Relaxed crystal structures

MnSiP (Aea2), relaxed in r2SCAN:
{"group": "Aea2", "cell": {"a": 7.793, "b": 7.641, "c": 9.74}, "sites": [["Mn", "4a", 0, 0, 0.2146], ["Mn", "4a", 0, 0, 0.779], ["Mn", "8b", 0.1832, 0.3086, 0.4973], ["Si", "8b", 0.0549, 0.2754, 0.1248], ["P", "8b", 0.0512, 0.273, 0.8703], ["P", "8b", 0.2697, 0.0449, 0.1247], ["Si", "8b", 0.2727, 0.0484, 0.8707]]}

Cr3Mn2ZnSi9 (C2), relaxed in r2SCAN:
{"group": "C2", "cell": {"a": 21.846, "b": 7.565, "c": 6.291, "beta": 89.66}, "sites": [["Cr", "2a", 0, 0, 0], ["Mn", "4c", 0.2005, 0.014, 0.0106], ["Cr", "4c", 0.3975, 0.0119, -0.0027], ["Mn", "4c", 0.0513, 0.2554, 0.3441], ["Cr", "4c", 0.2479, 0.2576, 0.3326], ["Cr", "4c", 0.4514, 0.2541, 0.3367], ["Mn", "4c", 0.6514, 0.258, 0.3206], ["Cr", "4c", 0.8496, 0.268, 0.3325], ["Zn", "2a", 0, 0.3392, 0], ["Si", "2a", 0, 0.6703, 0], ["Si", "4c", 0.1999, 0.3453, 0.0012], ["Si", "4c", 0.2001, 0.6776, -0.004], ["Si", "4c", 0.4001, 0.3426, 0.0032], ["Si", "4c", 0.4012, 0.6783, 0.0004], ["Si", "4c", 0.0492, 0.5877, 0.3301], ["Si", "4c", 0.2522, 0.5926, 0.3318], ["Si", "4c", 0.449, 0.5896, 0.3311], ["Si", "4c", 0.6498, 0.5938, 0.3378], ["Si", "4c", 0.85, 0.5996, 0.3354], ["Si", "4c", 0.0506, 0.9241, 0.3352], ["Si", "4c", 0.2499, 0.9275, 0.3351], ["Si", "4c", 0.4492, 0.9253, 0.3299], ["Si", "4c", 0.6511, 0.9286, 0.3335], ["Zn", "4c", 0.8495, 0.9261, 0.3332]]}

Mn13ZnSi21P (C2), relaxed in r2SCAN:
{"group": "C2", "cell": {"a": 17.066, "b": 5.48, "c": 18.083, "beta": 91.83}, "sites": [["Mn", "4c", 0.9132, 0.0115, 0.9905], ["Mn", "4c", 0.9881, 0.0028, 0.2194], ["Mn", "4c", 0.0618, -0.0203, 0.4456], ["Mn", "4c", 0.1519, -0.0012, 0.687], ["Mn", "4c", 0.2194, 0.0083, 0.9104], ["Mn", "4c", 0.2991, 0.0051, 0.1479], ["Mn", "4c", 0.3694, 0.0107, 0.3668], ["Mn", "4c", 0.4562, -0.0107, 0.6115], ["Mn", "4c", 0.5285, 0.0056, 0.8337], ["Mn", "4c", 0.6065, 0.0108, 0.0696], ["Mn", "4c", 0.6773, 0, 0.2932], ["Mn", "4c", 0.7607, -0.0068, 0.5312], ["Mn", "4c", 0.8399, 0.003, 0.7617], ["Si", "2a", 0, 0.3567, 0], ["Si", "4c", 0.9969, 0.8065, 0.0807], ["Si", "4c", 0.0653, 0.1678, 0.131], ["Si", "4c", 0.0941, 0.6732, 0.1906], ["Si", "4c", 0.056, 0.3289, 0.2678], ["Si", "4c", 0.0834, 0.8378, 0.3268], ["Si", "4c", 0.154, 0.1931, 0.3793], ["Si", "4c", 0.1578, 0.6484, 0.4474], ["Zn", "4c", 0.1415, 0.2293, 0.5323], ["P", "4c", 0.2062, 0.8252, 0.5833], ["Si", "4c", 0.2491, 0.3046, 0.6476], ["Si", "4c", 0.2192, 0.6595, 0.7267], ["Si", "4c", 0.2386, 0.1693, 0.7874], ["Si", "4c", 0.307, 0.8222, 0.8365], ["Si", "4c", 0.3166, 0.356, 0.9045], ["Si", "4c", 0.2982, 0.7675, 0.9899], ["Si", "4c", 0.3602, 0.1667, 0.0468], ["Si", "4c", 0.4021, 0.7006, 0.1069], ["Si", "4c", 0.3677, 0.3461, 0.1847], ["Si", "4c", 0.3861, 0.8355, 0.2464], ["Si", "4c", 0.4577, 0.1771, 0.2929], ["Si", "4c", 0.4669, 0.647, 0.3611], ["Si", "4c", 0.4479, 0.2543, 0.4437], ["Si", "2b", 0, 0.3213, 0.5]]}

Cr3Mn2ZnSi9 (I4mm), relaxed in r2SCAN:
{"group": "I4mm", "cell": {"a": 3.035, "c": 37.712}, "sites": [["Mn", "2a", 0, 0, 0], ["Zn", "2a", 0, 0, 0.071], ["Si", "2a", 0, 0, 0.1358], ["Cr", "2a", 0, 0, 0.2043], ["Si", "2a", 0, 0, 0.2707], ["Si", "2a", 0, 0, 0.3352], ["Cr", "2a", 0, 0, 0.4031], ["Si", "2a", 0, 0, 0.4696], ["Si", "2a", 0, 0, 0.5363], ["Mn", "2a", 0, 0, 0.608], ["Si", "2a", 0, 0, 0.6713], ["Si", "2a", 0, 0, 0.7359], ["Cr", "2a", 0, 0, 0.8037], ["Si", "2a", 0, 0, 0.87], ["Si", "2a", 0, 0, 0.9345]]}

CrMn12Ni3Si26 (P1), relaxed in r2SCAN:
{"group": "P1", "cell": {"a": 8.871, "b": 5.415, "c": 11.316, "alpha": 76.45, "beta": 84.58, "gamma": 71.91}, "sites": [["Ni", "1a", 0.112, 0.024, 0.824], ["Mn", "1a", 0.6053, 0.0207, 0.3333], ["Mn", "1a", 0.8844, 0.9685, 0.1727], ["Mn", "1a", 0.3835, 0.953, 0.6725], ["Mn", "1a", 0.9813, 0.2706, 0.4534], ["Mn", "1a", 0.4806, 0.2611, 0.9619], ["Mn", "1a", 0.0038, 0.717, 0.5346], ["Mn", "1a", 0.4994, 0.718, 0.0347], ["Mn", "1a", 0.8462, 0.5243, 0.0771], ["Mn", "1a", 0.349, 0.524, 0.5708], ["Mn", "1a", 0.1449, 0.454, 0.9336], ["Mn", "1a", 0.6406, 0.4468, 0.4383], ["Ni", "1a", 0.7367, 0.7538, 0.7057], ["Ni", "1a", 0.2331, 0.7815, 0.2077], ["Mn", "1a", 0.2605, 0.2149, 0.3035], ["Cr", "1a", 0.7711, 0.1906, 0.8007], ["Si", "1a", 0.2886, 0.3308, 0.7669], ["Si", "1a", 0.7491, 0.6346, 0.2595], ["Si", "1a", 0.2163, 0.2828, 0.512], ["Si", "1a", 0.7209, 0.9606, 0.0105], ["Si", "1a", 0.7713, 0.6843, 0.4913], ["Si", "1a", 0.2698, 0.0339, 1.0031], ["Si", "1a", 0.0346, 0.6269, 0.3264], ["Si", "1a", 0.5431, -0.0105, 0.8258], ["Si", "1a", 0.9623, 0.362, 0.6742], ["Si", "1a", 0.4615, 0.976, 0.1804], ["Si", "1a", 0.0525, 0.7038, 0.0703], ["Si", "1a", 0.5544, 0.1172, 0.5462], ["Si", "1a", 0.9454, 0.203, 0.9684], ["Si", "1a", 0.436, 0.8583, 0.4626], ["Si", "1a", 0.9143, 0.7455, 0.86], ["Si", "1a", 0.4151, 0.4438, 0.355], ["Si", "1a", 0.0251, 0.2376, 0.2229], ["Si", "1a", 0.5729, 0.5044, 0.6648], ["Si", "1a", 0.8181, 0.1157, 0.5997], ["Si", "1a", 0.3172, 0.4369, 0.1033], ["Si", "1a", 0.1839, 0.864, 0.4119], ["Si", "1a", 0.683, 0.505, 0.9142], ["Si", "1a", 0.84, 0.0715, 0.3705], ["Si", "1a", 0.3544, 0.6907, 0.8666], ["Si", "1a", 0.1483, 0.8649, 0.6454], ["Si", "1a", 0.638, 0.3042, 0.1469]]}

Mn7CuSi13 (Cc), relaxed in r2SCAN:
{"group": "Ia", "cell": {"a": 13.669, "b": 5.448, "c": 13.954, "beta": 104.66}, "sites": [["Mn", "4a", 0.644, 0.5058, 0.467], ["Mn", "4a", 0.364, 0.4934, 0.5438], ["Mn", "4a", 0.2657, 0.9909, 0.7236], ["Mn", "4a", 0.7283, 0.9927, 0.2846], ["Mn", "4a", 0.3845, 0.0017, 0.4768], ["Mn", "4a", 0.606, 0.0097, 0.5329], ["Cu", "4a", 0.0147, 0.4979, 0.7202], ["Mn", "4a", 0.9858, 0.4935, 0.2789], ["Si", "4a", 0.7607, 0.8193, 0.5623], ["Si", "4a", 0.7787, 0.6547, 0.3882], ["Si", "4a", 0.1143, 0.1828, 0.6876], ["Si", "4a", 0.8593, 0.836, 0.2204], ["Si", "4a", 0.1032, 0.3386, 0.8716], ["Si", "4a", 0.9893, 0.6681, 0.1139], ["Si", "4a", 1.0041, 0.1724, 1.0149], ["Si", "4a", 0.9886, 0.7792, 0.924], ["Si", "4a", 0.8806, 0.3338, 0.1379], ["Si", "4a", 0.1419, 0.8451, 0.8026], ["Si", "4a", 0.8753, 0.2463, 0.3404], ["Si", "4a", 0.207, 0.6423, 0.6247], ["Si", "4a", 0.7319, 0.167, 0.4522]]}

Mn7NiSi12P (Cc), relaxed in r2SCAN:
{"group": "Ia", "cell": {"a": 13.623, "b": 5.41, "c": 13.916, "beta": 104.84}, "sites": [["Mn", "4a", 0.644, 0.5107, 0.467], ["Mn", "4a", 0.3637, 0.4871, 0.5441], ["Mn", "4a", 0.2681, 0.9889, 0.7264], ["Mn", "4a", 0.7335, 0.9981, 0.2863], ["Mn", "4a", 0.3864, -0.0093, 0.4754], ["Mn", "4a", 0.6075, 0.0093, 0.5339], ["Ni", "4a", 0.0181, 0.5032, 0.7191], ["Mn", "4a", 0.9839, 0.4855, 0.2811], ["Si", "4a", 0.7617, 0.8233, 0.5642], ["Si", "4a", 0.7766, 0.6572, 0.389], ["Si", "4a", 0.1162, 0.1905, 0.6902], ["Si", "4a", 0.864, 0.8398, 0.2201], ["Si", "4a", 0.1007, 0.3484, 0.8703], ["Si", "4a", 0.9916, 0.6699, 0.1149], ["Si", "4a", 1.0087, 0.1622, 1.0244], ["Si", "4a", 0.99, 0.7775, 0.9249], ["Si", "4a", 0.8834, 0.3277, 0.1382], ["Si", "4a", 0.1384, 0.8396, 0.8012], ["P", "4a", 0.8751, 0.246, 0.3394], ["Si", "4a", 0.2079, 0.6402, 0.6246], ["Si", "4a", 0.7325, 0.1714, 0.4535]]}

CrMn2P12 (C2/c), relaxed in r2SCAN:
{"group": "C2/c", "cell": {"a": 15.818, "b": 5.669, "c": 10.477, "beta": 115.75}, "sites": [["Cr", "4e", 0, 0.1928, 0.25], ["Mn", "8f", 0.1801, 0.3081, 0.0458], ["P", "8f", 0.033, 0.4588, 0.9247], ["P", "8f", 0.0591, 0.1336, 0.6682], ["P", "8f", 0.1149, 0.0533, 0.5036], ["P", "8f", 0.1495, 0.3226, 0.2399], ["P", "8f", 0.1773, 0.3228, 0.8352], ["P", "8f", 0.2277, 0.3234, 0.5767]]}
